Relaxed structures: F-43m CdS(110) on P63/m PrBr3(10-10)

6 cells of CdS(110) on 4 of PrBr3(10-10), with [1-10] along [1-210]; the film is strained by +1.0% and −4.3% in the plane and +1.2% along its normal. The learned potential PET-MAD placed the film on the substrate, for up to three pairs of terminations. DFT then relaxed up to 6 Å on each side of the interface, with the rest of the substrate held and the rest of the film rigid, and the same atoms of each slab alone.

The interface (72 Br, 66 Cd, 24 Pr and 66 S atoms), relaxed in r2SCAN+rVV10:
228
Lattice="0 7.9343 0 -17.7663 0 0 0 0 56" pbc="T T F"
Br -16.652 4.937 6.628
Br -12.211 4.937 6.628
Br -7.769 4.937 6.628
Br -3.328 4.937 6.628
Br -16.651 1.821 8.121
Br -12.209 1.821 8.121
Br -7.768 1.821 8.121
Br -3.326 1.821 8.121
Pr -14.429 3.993 8.433
Pr -9.987 3.993 8.433
Pr -5.546 3.993 8.433
Pr -1.104 3.993 8.433
Br -14.432 7.062 8.752
Br -9.991 7.062 8.752
Br -5.549 7.062 8.752
Br -1.107 7.062 8.752
Br -16.654 4.796 10.413
Br -12.212 4.796 10.413
Br -7.77 4.796 10.413
Br -3.329 4.796 10.413
Pr -16.656 7.913 10.714
Pr -12.215 7.913 10.714
Pr -7.773 7.913 10.714
Pr -3.332 7.913 10.714
Br -14.437 2.075 10.953
Br -9.995 2.075 10.953
Br -5.553 2.075 10.953
Br -1.112 2.075 10.953
Br -14.435 6.673 12.448
Br -9.994 6.673 12.448
Br -5.552 6.673 12.448
Br -1.11 6.673 12.448
Br -16.656 1.261 13.63
Br -12.214 1.261 13.63
Br -7.773 1.261 13.63
Br -3.331 1.261 13.63
Br -16.656 5.832 15.087
Br -12.214 5.832 15.087
Br -7.773 5.832 15.087
Br -3.331 5.832 15.087
Pr -14.435 0 15.329
Pr -9.994 0 15.329
Pr -5.552 0 15.329
Pr -1.11 0 15.329
Br -14.435 3.126 15.678
Br -9.994 3.126 15.678
Br -5.552 3.126 15.678
Br -1.11 3.126 15.678
Br -16.656 0.841 17.271
Br -12.214 0.841 17.271
Br -7.773 0.841 17.271
Br -3.331 0.841 17.271
Pr -16.656 3.967 17.62
Pr -12.214 3.967 17.62
Pr -7.773 3.967 17.62
Pr -3.331 3.967 17.62
Br -14.435 6.069 17.862
Br -9.994 6.069 17.862
Br -5.552 6.069 17.862
Br -1.11 6.069 17.862
Br -14.435 2.706 19.319
Br -9.994 2.706 19.319
Br -5.552 2.706 19.319
Br -1.11 2.706 19.319
Br -16.656 5.228 20.501
Br -12.214 5.228 20.501
Br -7.773 5.228 20.501
Br -3.331 5.228 20.501
Br -7.706 1.867 21.81
Br -12.303 1.854 21.871
Pr -10.015 3.936 22.119
Pr -5.503 3.97 22.207
Br -10.025 7.128 22.174
Br -3.19 1.937 22.295
Br -16.78 1.959 22.268
Pr -14.487 3.95 22.253
Pr -1.095 4.132 22.302
Br -5.382 7.118 22.558
Br -14.602 7.075 22.696
Br -1.075 7.144 22.955
Br -7.794 4.746 23.937
Br -12.209 4.757 24.024
Pr -7.852 7.896 24.101
Pr -12.134 7.876 24.233
Br -3.39 4.793 24.266
Br -16.594 4.771 24.356
Br -9.985 2.089 24.674
Br -14.314 2.023 24.944
Br -5.711 2.058 24.943
Pr -3.437 7.874 24.955
Pr -16.507 7.783 25.093
Br -1.05 1.956 25.518
Br -9.911 6.675 25.694
Br -6.057 6.623 26.039
Br -1.247 6.42 26.413
Br -13.722 6.768 26.434
S -16.27 0.535 27.986
S -3.961 0.584 28.014
S -16.087 4.514 28.045
S -4.004 4.537 28.146
S -10.168 4.576 28.202
S -10.225 0.698 28.279
Cd -17.62 2.61 28.297
Cd -5.374 2.562 28.563
Cd -11.55 6.58 28.603
Cd -17.514 6.401 28.725
Cd -5.362 6.523 28.72
Cd -11.493 2.677 28.884
Cd -14.807 0.521 30.094
Cd -14.873 4.515 30.218
Cd -8.766 4.568 30.25
Cd -8.797 0.605 30.291
Cd -2.789 0.595 30.265
S -7.178 2.567 30.277
S -1.269 2.571 30.355
Cd -2.892 4.494 30.368
S -13.286 6.482 30.395
S -7.201 6.566 30.369
S -13.343 2.53 30.47
S -1.366 6.497 30.556
S -16.076 0.578 32.358
S -10.207 0.55 32.424
S -4.253 0.592 32.371
Cd -5.865 2.538 32.444
S -16.133 4.525 32.436
S -10.193 4.523 32.395
Cd -11.783 6.5 32.438
Cd -17.657 2.529 32.476
Cd -11.762 2.537 32.473
S -4.316 4.527 32.455
Cd -5.817 6.549 32.486
Cd -17.6 6.544 32.553
Cd -14.747 0.563 34.531
Cd -8.825 0.563 34.531
Cd -2.903 0.563 34.531
S -13.193 2.547 34.531
S -7.271 2.547 34.531
S -1.348 2.547 34.531
Cd -14.747 4.53 34.531
Cd -8.825 4.53 34.531
Cd -2.903 4.53 34.531
S -13.193 6.515 34.531
S -7.271 6.515 34.531
S -1.348 6.515 34.531
S -16.154 0.564 36.629
S -10.232 0.564 36.629
S -4.309 0.564 36.629
Cd -17.708 2.546 36.63
Cd -11.786 2.546 36.63
Cd -5.864 2.546 36.63
S -16.154 4.531 36.629
S -10.232 4.531 36.629
S -4.309 4.531 36.629
Cd -17.708 6.514 36.63
Cd -11.786 6.514 36.63
Cd -5.864 6.514 36.63
Cd -14.747 0.563 38.728
Cd -8.825 0.563 38.728
Cd -2.903 0.563 38.728
S -13.193 2.547 38.727
S -7.271 2.547 38.727
S -1.348 2.547 38.727
Cd -14.747 4.53 38.728
Cd -8.825 4.53 38.728
Cd -2.903 4.53 38.728
S -13.193 6.515 38.727
S -7.271 6.515 38.727
S -1.348 6.515 38.727
S -16.154 0.564 40.825
S -10.232 0.564 40.825
S -4.309 0.564 40.825
Cd -17.708 2.546 40.826
Cd -11.786 2.546 40.826
Cd -5.864 2.546 40.826
S -16.154 4.531 40.825
S -10.232 4.531 40.825
S -4.309 4.531 40.825
Cd -17.708 6.514 40.826
Cd -11.786 6.514 40.826
Cd -5.864 6.514 40.826
Cd -14.747 0.563 42.924
Cd -8.825 0.563 42.924
Cd -2.903 0.563 42.924
S -13.193 2.547 42.923
S -7.271 2.547 42.923
S -1.348 2.547 42.923
Cd -14.747 4.53 42.924
Cd -8.825 4.53 42.924
Cd -2.903 4.53 42.924
S -13.193 6.515 42.923
S -7.271 6.515 42.923
S -1.348 6.515 42.923
Cd -17.657 2.56 44.958
Cd -11.735 2.56 44.958
Cd -5.813 2.56 44.958
Cd -17.657 6.527 44.958
Cd -11.735 6.527 44.958
Cd -5.813 6.527 44.958
S -16.104 0.578 45.058
S -10.182 0.578 45.058
S -4.26 0.578 45.058
S -16.104 4.545 45.058
S -10.182 4.545 45.058
S -4.26 4.545 45.058
S -13.184 2.575 47.034
S -7.262 2.575 47.034
S -1.34 2.575 47.034
S -13.184 6.542 47.034
S -7.262 6.542 47.034
S -1.34 6.542 47.034
Cd -14.731 0.591 47.239
Cd -8.809 0.591 47.239
Cd -2.887 0.591 47.239
Cd -14.731 4.558 47.239
Cd -8.809 4.558 47.239
Cd -2.887 4.558 47.239
Cd -17.27 2.577 48.674
Cd -11.348 2.577 48.674
Cd -5.426 2.577 48.674
Cd -17.27 6.545 48.674
Cd -11.348 6.545 48.674
Cd -5.426 6.545 48.674
S -16.024 0.593 49.373
S -10.102 0.593 49.373
S -4.18 0.593 49.373
S -16.024 4.56 49.373
S -10.102 4.56 49.373
S -4.18 4.56 49.373

The strained slab of F-43m CdS(110) alone (66 Cd and 66 S atoms), relaxed in r2SCAN+rVV10:
132
Lattice="0 7.9343 0 -17.7663 0 0 0 0 34.56" pbc="T T F"
S -16.018 0.59 6.634
S -10.097 0.59 6.635
S -4.173 0.59 6.634
S -16.018 4.557 6.635
S -10.097 4.557 6.635
S -4.173 4.557 6.635
Cd -17.265 2.574 7.333
Cd -11.344 2.574 7.333
Cd -5.42 2.574 7.334
Cd -17.265 6.541 7.334
Cd -11.343 6.541 7.333
Cd -5.42 6.541 7.334
Cd -14.726 0.588 8.767
Cd -8.804 0.587 8.768
Cd -2.881 0.587 8.767
Cd -14.726 4.554 8.768
Cd -8.804 4.554 8.768
Cd -2.881 4.555 8.768
S -13.178 2.571 8.973
S -7.256 2.571 8.974
S -1.334 2.572 8.974
S -13.178 6.539 8.973
S -7.256 6.539 8.974
S -1.334 6.539 8.974
S -16.097 0.575 10.951
S -10.176 0.575 10.952
S -4.253 0.574 10.952
Cd -17.651 2.557 11.048
Cd -11.729 2.557 11.048
Cd -5.806 2.557 11.048
S -16.098 4.542 10.952
S -10.176 4.541 10.952
S -4.253 4.542 10.952
Cd -17.651 6.524 11.048
Cd -11.729 6.524 11.048
Cd -5.806 6.524 11.048
Cd -14.741 0.559 13.085
Cd -8.818 0.559 13.085
Cd -2.896 0.559 13.085
S -13.186 2.543 13.084
S -7.264 2.543 13.084
S -1.342 2.543 13.084
Cd -14.741 4.526 13.085
Cd -8.818 4.526 13.085
Cd -2.896 4.526 13.085
S -13.186 6.511 13.084
S -7.264 6.511 13.084
S -1.342 6.511 13.084
S -16.147 0.56 15.182
S -10.225 0.56 15.182
S -4.303 0.56 15.182
Cd -17.702 2.542 15.183
Cd -11.78 2.542 15.183
Cd -5.857 2.542 15.183
S -16.147 4.527 15.182
S -10.225 4.527 15.182
S -4.303 4.527 15.182
Cd -17.702 6.51 15.183
Cd -11.78 6.51 15.183
Cd -5.857 6.51 15.183
Cd -14.741 0.559 17.281
Cd -8.818 0.559 17.281
Cd -2.896 0.559 17.281
S -13.186 2.543 17.28
S -7.264 2.543 17.28
S -1.342 2.543 17.28
Cd -14.741 4.526 17.281
Cd -8.818 4.526 17.281
Cd -2.896 4.526 17.281
S -13.186 6.511 17.28
S -7.264 6.511 17.28
S -1.342 6.511 17.28
S -16.147 0.56 19.378
S -10.225 0.56 19.378
S -4.303 0.56 19.378
Cd -17.702 2.542 19.379
Cd -11.78 2.542 19.379
Cd -5.857 2.542 19.379
S -16.147 4.527 19.378
S -10.225 4.527 19.378
S -4.303 4.527 19.378
Cd -17.702 6.51 19.379
Cd -11.78 6.51 19.379
Cd -5.857 6.51 19.379
Cd -14.741 0.559 21.477
Cd -8.818 0.559 21.477
Cd -2.896 0.559 21.477
S -13.186 2.543 21.476
S -7.264 2.543 21.476
S -1.342 2.543 21.476
Cd -14.741 4.526 21.477
Cd -8.818 4.526 21.477
Cd -2.896 4.526 21.477
S -13.186 6.511 21.476
S -7.264 6.511 21.476
S -1.342 6.511 21.476
Cd -17.651 2.556 23.511
Cd -11.729 2.556 23.511
Cd -5.806 2.556 23.511
Cd -17.651 6.523 23.511
Cd -11.729 6.523 23.511
Cd -5.806 6.523 23.511
S -16.098 0.574 23.611
S -10.176 0.574 23.611
S -4.254 0.574 23.611
S -16.098 4.541 23.611
S -10.176 4.541 23.611
S -4.254 4.541 23.611
S -13.178 2.571 25.587
S -7.255 2.571 25.587
S -1.333 2.571 25.587
S -13.178 6.538 25.587
S -7.255 6.538 25.587
S -1.333 6.538 25.587
Cd -14.725 0.587 25.793
Cd -8.803 0.587 25.793
Cd -2.88 0.587 25.793
Cd -14.725 4.554 25.793
Cd -8.803 4.554 25.793
Cd -2.88 4.554 25.793
Cd -17.264 2.573 27.227
Cd -11.342 2.573 27.227
Cd -5.42 2.573 27.227
Cd -17.264 6.54 27.227
Cd -11.342 6.54 27.227
Cd -5.42 6.54 27.227
S -16.018 0.589 27.926
S -10.096 0.589 27.926
S -4.174 0.589 27.926
S -16.018 4.556 27.926
S -10.096 4.556 27.926
S -4.174 4.556 27.926
